Relaxed structures from a DFT study of an interstitial O2 molecule in amorphous In-Zn oxide (In:Zn = 1:5)

They can include metastable forms and reference structures, such as a clean host or a free molecule. Learned potentials proposed many of the starting structures, and made any amorphous part.

A periodic cell (In12O78Zn60), relaxed in r2SCAN:
150
Lattice="12.3083 0 0 0 12.3083 0 0 0 12.3083" pbc="T T T"
Zn 7.67 6.234 0.049
O 0.496 0.126 0.146
O 10.932 2.738 0.094
Zn 6.222 0.221 0.265
O 1.899 4.358 0.26
Zn 8.428 11.075 0.29
O 9.525 5.46 0.43
Zn 3.514 10.713 0.501
Zn 6.24 3.019 0.739
O 0.059 7.12 0.807
Zn 9.351 1.989 0.934
Zn 11.281 11.596 1.023
O 3.093 1.378 1.078
O 4.814 4.271 1.226
Zn 3.109 3.266 1.318
O 5.101 11.258 1.279
O 2.879 7.448 1.427
In 1.601 5.813 1.631
In 1.076 8.845 1.612
O 9.614 8.11 1.74
Zn 1.518 0.399 1.765
O 7.975 3.043 1.813
Zn 5.047 7.293 1.832
O 7.018 6.325 1.908
In 10.74 6.352 1.881
O 5.894 1.4 2.033
O 10.331 0.701 2.089
Zn 8.179 4.837 2.195
O 8.285 10.731 2.199
O 11.9 10.189 2.3
O 2.65 11.219 2.472
Zn 6.396 10.563 2.604
Zn 7.849 7.909 2.687
In 4.314 0.314 2.795
O 6.08 8.708 2.809
O 2.699 4.461 2.905
Zn 9.965 9.616 2.917
Zn 4.71 4.775 3.155
Zn 11.304 1.757 3.301
O 12.299 5.71 3.346
Zn 9.016 12.156 3.277
Zn 6.948 2.291 3.367
O 9.469 5.559 3.423
O 0.599 0.764 3.472
O 1.469 8.376 3.637
O 4.667 6.638 3.772
Zn 2.301 10.142 4.046
Zn 12.1 11.213 4
Zn 2.95 7.243 4.171
O 5.708 11.499 4.199
O 5.706 3.52 4.271
O 10.23 11.007 4.35
O 8.148 1.139 4.361
Zn 1.586 4.495 4.418
O 8.853 8.515 4.357
Zn 10.904 4.741 4.467
Zn 5.478 8.386 4.582
O 10.904 2.841 4.794
Zn 0.303 7.266 4.811
O 3.633 0.815 4.877
Zn 8.896 6.737 4.995
O 3.746 9.402 5.06
In 1.614 0.913 5.366
O 1.866 6.139 5.44
O 1.198 11.132 5.361
O 1.436 3.007 5.515
Zn 7.015 12.268 5.462
Zn 9.239 2.162 5.569
Zn 4.639 2.395 5.616
Zn 4.4 11.274 5.651
O 11.746 8.64 5.828
Zn 6.344 4.458 5.889
O 10.469 5.921 5.978
In 9.722 9.701 5.959
O 7.5 6.015 6.184
O 8.038 3.479 6.351
O 5.943 1.237 6.517
Zn 12.134 2.854 6.509
O 5.725 8.528 6.48
O 7.989 10.947 6.553
O 4.481 4.074 6.73
Zn 3.689 8.652 6.867
Zn 0.517 10.009 6.901
Zn 2.847 5.233 6.955
Zn 11.067 7.431 7.215
O 9.3 1.35 7.342
In 9.139 4.943 7.317
O 11.074 10.936 7.259
O 0.765 1.208 7.372
Zn 6.608 7.162 7.389
O 9.274 8.146 7.43
Zn 6.489 10.053 7.454
Zn 7.383 2.038 7.649
O 4.678 11.022 7.616
O 10.976 3.784 7.707
O 3.399 6.933 7.772
Zn 9.342 11.806 7.766
O 2.157 9.463 7.887
Zn 5.104 0.551 8.21
O 1.745 4.258 8.367
Zn 12.224 5.025 8.497
O 0.042 6.934 8.46
Zn 12.095 12.209 8.501
Zn 1.905 2.26 8.579
Zn 10.257 2.311 8.725
Zn 4.638 3.64 8.693
Zn 1.792 7.716 8.722
O 6.55 3.416 8.846
O 3.819 1.82 8.932
O 6.843 0.597 9.12
O 6.407 6.718 9.211
O 7.172 9.385 9.152
Zn 3.437 10.364 9.188
O 9.065 5.625 9.304
Zn 4.434 6.775 9.388
In 8.735 7.807 9.416
Zn 7.194 4.984 9.742
O 0.283 10.749 9.664
O 9.371 11.419 9.655
O 11.354 1.177 9.846
Zn 7.436 11.241 9.843
O 4.164 8.737 10.086
O 8.988 2.738 10.195
O 4.049 4.942 10.156
Zn 10.847 10.249 10.221
Zn 7.048 2.166 10.355
In 1.91 4.684 10.546
O 11.97 5.019 10.488
O 10.6 8.254 10.482
O 1.738 2.398 10.591
O 1.815 6.923 10.577
Zn 12.11 7.03 10.645
Zn 9.612 0.769 10.716
O 3.253 11.61 10.796
In 6.104 8.781 10.955
In 3.528 1.369 11.1
In 10.142 4.247 11.165
Zn 1.308 11.154 11.167
O 7.997 7.892 11.433
Zn 0.061 1.834 11.464
O 5.542 1.798 11.569
O 6.874 4.61 11.62
O 6.778 10.706 11.599
Zn 3.099 7.914 11.722
Zn 5.011 5.272 11.86
O 8.268 0.721 12.149
O 10.22 10.507 12.148
O 5.086 7.27 12.154
Zn 9.721 8.587 12.209
O 2.042 9.638 12.262
